Relaxed surfaces of InTa2S4 (Pmm2)

Miller indices refer to the conventional cell with roughly a = 3.3 Å, b = 8.0 Å, c = 5.8 Å. A slab's termination, or an adsorbate's site, needn't be the most stable one. Unless it was free, the lattice is the bulk crystal's, which may come from another functional.

A (010) slab (4 In, 16 S and 8 Ta atoms), relaxed in r2SCAN:
28
Lattice="5.8047 0 0 0 6.691 0 0 0 30.8039" pbc="T T F"
In 1.909 0 7.83
S 3.853 0 9.888
S 0.965 1.67 9.899
S 3.849 3.345 9.879
S 0.965 5.021 9.899
Ta 5.777 0 11.44
Ta 2.915 1.687 11.448
Ta 5.759 3.345 11.429
Ta 2.915 5.004 11.448
S 3.858 0 12.996
S 0.954 1.677 12.973
S 3.864 3.345 13.01
S 0.954 5.014 12.973
In 2.103 0 15.379
In 2.103 3.345 15.425
S 3.864 0 17.794
S 0.954 1.668 17.831
S 3.858 3.345 17.808
S 0.954 5.023 17.831
Ta 5.759 0 19.375
Ta 2.915 1.659 19.356
Ta 5.777 3.345 19.364
Ta 2.915 5.032 19.356
S 3.849 0 20.925
S 0.965 1.675 20.904
S 3.853 3.345 20.916
S 0.965 5.016 20.904
In 1.909 3.345 22.974

A (010) slab (2 In, 8 S and 4 Ta atoms), relaxed in r2SCAN with the first 5 atoms held:
14
Lattice="3.3455 0 0 0 5.8047 0 0 0 28.3789" pbc="T T F"
In 0 2.117 12.977
S 1.673 0.936 15.409
S 0 3.841 15.402
Ta 1.673 2.88 16.953
Ta 0 5.766 16.953
S 0 3.917 7.516
S 1.673 1.045 7.552
Ta 0 0.014 9.05
Ta 1.673 3.007 9.072
S 1.673 1.031 10.601
S 0 3.931 10.65
S 1.673 0.918 18.51
S 0 3.859 18.521
In 1.673 2.728 20.548
